Relaxed point defects in ZnAl6Se4As4 (P-421m)

Each is one defect in a periodic cell, named by the atoms that it adds and removes. Nearby atoms may have rearranged, and its site needn't be the most stable one. Unless it was free, the lattice is the bulk crystal's, which may come from another functional.

Be in place of one Al atom (Al47As32BeSe32Zn8, charge +1), loosely relaxed in r2SCAN+rVV10:
120
Lattice="11.1521 0 0 0 11.1521 0 0 0 22.4096" pbc="T T T"
Be 0.02 0.502 0.003
Al 2.76 2.829 0.03
Al 8.328 2.796 0.005
Al 11.113 5.496 0.013
Al 5.553 5.608 0.001
Al 5.574 11.104 0.018
Al 2.705 8.283 0.192
Se 10.222 9.663 0.951
Se 7.041 1.279 1.404
Se 1.436 1.382 1.384
Se 4.135 4.258 1.414
Se 9.634 4.252 1.436
Se 7.068 6.932 1.381
Se 4.079 9.83 1.438
Se 1.471 6.708 1.504
Zn 0 2.804 2.736
Zn 5.585 2.77 2.732
Zn 5.578 8.362 2.735
Zn 0.132 8.231 2.857
Se 4.111 1.324 4.048
Se 9.697 1.3 4.028
Se 7.044 4.242 4.044
Se 7.066 9.825 4.022
Se 1.46 4.248 4.074
Se 4.124 6.897 4.052
Se 9.668 6.901 4.053
Se 1.486 9.832 4.052
Al 0 0.003 5.471
Al 5.593 0.008 5.453
Al 2.791 2.784 5.477
Al 8.376 2.774 5.452
Al 0.003 5.571 5.484
Al 5.584 5.564 5.469
Al 2.814 8.365 5.481
Al 8.359 8.376 5.483
As 1.401 1.385 6.896
As 6.983 1.392 6.887
As 4.18 4.187 6.895
As 9.751 4.178 6.891
As 1.403 6.975 6.893
As 6.975 6.963 6.893
As 4.202 9.77 6.89
As 9.759 9.765 6.897
Al 2.798 0 8.334
Al 8.368 0.005 8.339
Al 0.003 2.788 8.328
Al 5.581 2.789 8.324
Al 2.79 5.579 8.337
Al 8.365 5.573 8.336
Al 0.006 8.369 8.332
Al 5.582 8.363 8.332
As 4.188 1.399 9.765
As 9.76 1.402 9.771
As 1.392 4.185 9.765
As 6.967 4.181 9.767
As 4.183 6.976 9.77
As 9.761 6.972 9.762
As 1.399 9.763 9.767
As 6.972 9.759 9.767
Al 0.005 0.007 11.203
Al 5.577 0.002 11.202
Al 2.789 2.792 11.199
Al 8.361 2.792 11.207
Al 5.575 5.577 11.204
Al 11.15 5.579 11.202
Al 2.788 8.371 11.206
Al 8.366 8.365 11.2
As 1.397 1.403 12.642
As 6.966 1.395 12.643
As 4.176 4.187 12.641
As 9.75 4.193 12.642
As 1.389 6.977 12.637
As 6.971 6.972 12.638
As 4.181 9.768 12.643
As 9.761 9.762 12.632
Al 2.791 0.013 14.077
Al 8.368 0 14.067
Al 5.571 2.793 14.073
Al 11.147 2.797 14.068
Al 2.784 5.588 14.069
Al 8.359 5.583 14.083
Al 5.576 8.367 14.067
Al 11.147 8.369 14.073
As 4.18 1.407 15.53
As 9.757 1.398 15.503
As 1.37 4.212 15.507
As 6.961 4.183 15.513
As 4.184 6.977 15.51
As 9.752 6.987 15.521
As 6.98 9.748 15.507
As 1.393 9.766 15.509
Al 5.616 0.011 16.919
Al 2.776 2.839 16.916
Al 8.358 2.785 16.926
Al 5.569 5.577 16.935
Al 2.771 8.356 16.92
Al 11.133 11.142 16.921
Al 11.139 5.602 16.952
Al 8.365 8.371 16.959
Se 9.834 4.09 18.336
Se 1.264 1.521 18.351
Se 6.903 1.473 18.362
Se 4.241 4.122 18.364
Se 6.875 7.046 18.36
Se 1.314 7.08 18.378
Se 4.291 9.651 18.353
Se 9.842 9.696 18.375
Zn 3.055 0.293 19.286
Zn 8.297 5.493 19.619
Zn 8.427 0.062 19.695
Zn 2.781 5.6 19.678
Se 9.808 6.907 20.934
Se 9.829 1.532 21.048
Se 1.332 4.118 20.987
Se 6.837 4.111 21.01
Se 6.935 9.712 20.985
Se 4.204 1.415 21.056
Se 4.161 7.107 21.058
Se 0.751 9.612 21.612
Al 8.358 8.274 22.267

Be in place of one Al atom (Al47As32BeSe32Zn8, charge -1), relaxed in r2SCAN+rVV10:
120
Lattice="11.1521 0 0 0 11.1521 0 0 0 22.4096" pbc="T T T"
Se 1.464 1.324 1.398
Se 7.038 1.326 1.399
Se 4.115 4.25 1.399
Se 9.688 4.252 1.398
Se 1.462 6.902 1.399
Se 7.04 6.9 1.397
Se 4.113 9.827 1.397
Se 9.691 9.825 1.399
Zn 0 2.788 2.725
Zn 5.576 2.788 2.729
Zn 0.001 8.363 2.729
Zn 5.576 8.364 2.724
Se 4.116 1.328 4.064
Se 9.693 1.327 4.065
Se 1.46 4.248 4.066
Se 7.037 4.248 4.064
Se 4.118 6.905 4.064
Se 9.693 6.903 4.064
Se 1.459 9.825 4.064
Se 7.035 9.823 4.065
Al 5.576 0.001 5.486
Al 2.79 2.788 5.486
Al 8.363 2.787 5.486
Al 0.001 5.578 5.488
Al 5.576 5.574 5.485
Al 2.786 8.364 5.483
Al 8.366 8.364 5.483
Al 0 11.15 5.488
As 1.399 1.39 6.908
As 6.971 1.391 6.914
As 4.182 4.185 6.914
As 9.754 4.186 6.908
As 1.398 6.97 6.914
As 6.978 6.963 6.907
As 4.175 9.764 6.907
As 9.755 9.758 6.914
Al 5.576 8.364 8.341
Al 2.787 0.001 8.362
Al 8.368 0.003 8.361
Al 0 2.788 8.352
Al 5.576 2.787 8.365
Al 2.785 5.572 8.361
Al 8.366 5.575 8.362
Al 0 8.364 8.365
As 4.169 1.401 9.796
As 9.761 1.396 9.785
As 1.392 4.179 9.785
As 6.984 4.173 9.796
As 4.186 6.972 9.777
As 9.767 6.956 9.796
As 1.387 9.772 9.796
As 6.967 9.755 9.777
Al 5.575 0.002 11.22
Al 5.578 5.573 11.22
Al 2.786 8.364 11.219
Al 8.367 8.363 11.219
Al 0.021 0.042 11.26
Al 2.746 2.766 11.26
Al 8.407 2.809 11.26
Al 11.132 5.533 11.26
As 6.977 1.391 12.642
As 4.176 4.184 12.641
As 1.397 6.963 12.642
As 6.984 6.957 12.649
As 4.17 9.77 12.649
As 9.757 9.764 12.642
As 1.301 1.486 12.733
As 9.852 4.088 12.733
Al 2.748 0.041 14.054
Al 8.401 0.036 14.099
Be 0.002 2.787 14.08
Al 5.577 2.787 14.072
Al 2.753 5.539 14.099
Al 8.406 5.533 14.054
Al 0.001 8.363 14.072
Al 5.576 8.363 14.071
As 9.849 1.483 15.407
As 1.304 4.091 15.408
As 4.178 1.398 15.505
As 6.977 4.176 15.504
As 4.176 6.963 15.5
As 9.764 6.963 15.503
As 1.389 9.764 15.503
As 6.978 9.763 15.5
Al 5.576 0.004 16.919
Al 11.126 0.044 16.88
Al 2.744 2.814 16.88
Al 8.41 2.76 16.88
Al 0.026 5.53 16.881
Al 5.578 5.57 16.919
Al 2.783 8.366 16.918
Al 8.371 8.361 16.919
Se 1.316 1.473 18.331
Se 6.908 1.478 18.318
Se 4.245 4.097 18.319
Se 9.837 4.102 18.332
Se 1.31 7.032 18.318
Se 6.888 7.053 18.337
Se 4.266 9.674 18.338
Se 9.843 9.695 18.319
Zn 2.787 0.001 19.612
Zn 8.364 0.001 19.615
Zn 2.788 5.576 19.615
Zn 8.366 5.574 19.613
Se 4.239 1.449 20.994
Se 9.816 1.451 20.995
Se 1.338 4.125 20.995
Se 6.914 4.125 20.995
Se 4.238 7.026 20.994
Se 9.814 7.027 20.995
Se 1.339 9.701 20.995
Se 6.914 9.701 20.994
Al 0 0 22.397
Al 5.577 0 22.397
Al 2.788 2.788 22.398
Al 8.365 2.787 22.398
Al 0.001 5.575 22.397
Al 5.576 5.575 22.397
Al 2.788 8.363 22.398
Al 8.365 8.364 22.398

Be in place of one Al atom (Al47As32BeSe32Zn8, atomic moments summing to 0.6 μB), relaxed in r2SCAN+rVV10:
120
Lattice="11.1521 0 0 0 11.1521 0 0 0 22.4096" pbc="T T T"
Al 5.573 0.002 0.006
Al 2.79 2.787 0.008
Al 8.362 2.792 0.008
Al 5.578 5.574 0.006
Al 11.15 5.579 0.007
Al 2.786 8.366 0.007
Al 8.365 8.361 0.007
Al 0.002 11.15 0.007
Se 1.47 1.319 1.411
Se 7.046 1.316 1.411
Se 4.107 4.26 1.412
Se 9.683 4.258 1.412
Se 1.471 6.895 1.412
Se 7.043 6.896 1.415
Se 4.109 9.831 1.415
Se 9.68 9.834 1.411
Zn 0 2.787 2.72
Zn 5.576 2.787 2.72
Zn -0.001 8.364 2.72
Zn 5.577 8.364 2.725
Se 4.109 1.338 4.072
Se 9.695 1.333 4.068
Se 1.456 4.244 4.067
Se 7.042 4.24 4.072
Se 4.116 6.904 4.066
Se 9.702 6.898 4.072
Se 1.45 9.83 4.072
Se 7.036 9.825 4.067
Al 0.023 0.043 5.505
Al 5.573 0.007 5.472
Al 2.745 2.764 5.506
Al 8.405 2.813 5.506
Al 11.128 5.533 5.505
Al 5.577 5.571 5.472
Al 2.782 8.366 5.471
Al 8.37 8.363 5.471
As 6.981 1.394 6.903
As 4.17 4.182 6.902
As 1.393 6.96 6.902
As 6.984 6.957 6.908
As 4.167 9.772 6.908
As 9.758 9.769 6.902
As 1.303 1.484 6.997
As 9.848 4.092 6.997
Al 2.749 0.039 8.313
Al 8.403 0.039 8.349
Be 0 2.789 8.319
Al 5.576 2.788 8.328
Al 2.748 5.537 8.348
Al 8.402 5.537 8.313
Al -0.001 8.365 8.328
Al 5.575 8.364 8.323
As 9.851 1.488 9.683
As 1.3 4.089 9.683
As 4.177 1.396 9.768
As 6.974 4.18 9.768
As 4.171 6.96 9.764
As 9.759 6.965 9.767
As 1.391 9.763 9.767
As 6.979 9.768 9.764
Al 5.574 0.004 11.195
Al 11.132 0.04 11.161
Al 2.748 2.807 11.16
Al 8.403 2.769 11.161
Al 0.019 5.537 11.16
Al 5.576 5.572 11.194
Al 2.783 8.366 11.195
Al 8.367 8.363 11.195
As 1.395 1.393 12.63
As 6.985 1.396 12.619
As 4.165 4.181 12.619
As 9.756 4.184 12.63
As 1.393 6.953 12.619
As 6.97 6.969 12.635
As 4.181 9.759 12.635
As 9.759 9.774 12.618
Al 5.575 2.789 14.047
Al 0 8.364 14.046
Al 2.784 0.003 14.07
Al 8.364 0.001 14.069
Al 11.15 2.787 14.06
Al 2.787 5.575 14.071
Al 8.367 5.573 14.07
Al 5.577 8.365 14.067
As 4.188 1.398 15.499
As 9.76 1.397 15.506
As 1.389 4.177 15.505
As 6.963 4.178 15.499
As 4.185 6.974 15.505
As 9.762 6.978 15.499
As 1.389 9.75 15.499
As 6.968 9.757 15.507
Al 5.575 0.003 16.933
Al 2.792 2.79 16.932
Al 8.36 2.788 16.933
Al 0.001 5.58 16.93
Al 5.574 5.573 16.933
Al 2.784 8.363 16.935
Al 8.366 8.364 16.935
Al -0.001 11.149 16.931
Se 1.326 1.463 18.342
Se 6.894 1.469 18.35
Se 9.828 4.115 18.343
Se 6.898 7.04 18.345
Se 4.252 9.687 18.345
Se 9.834 9.682 18.349
Se 4.258 4.107 18.352
Se 1.317 7.046 18.351
Zn 2.788 -0.001 19.676
Zn 8.365 0 19.669
Zn 2.787 5.576 19.671
Zn 8.364 5.577 19.676
Se 4.248 1.461 21.006
Se 9.817 1.454 21.015
Se 1.333 4.122 21.015
Se 6.903 4.115 21.006
Se 4.243 7.031 21.014
Se 9.825 7.037 21.007
Se 1.326 9.691 21.007
Se 6.91 9.698 21.014
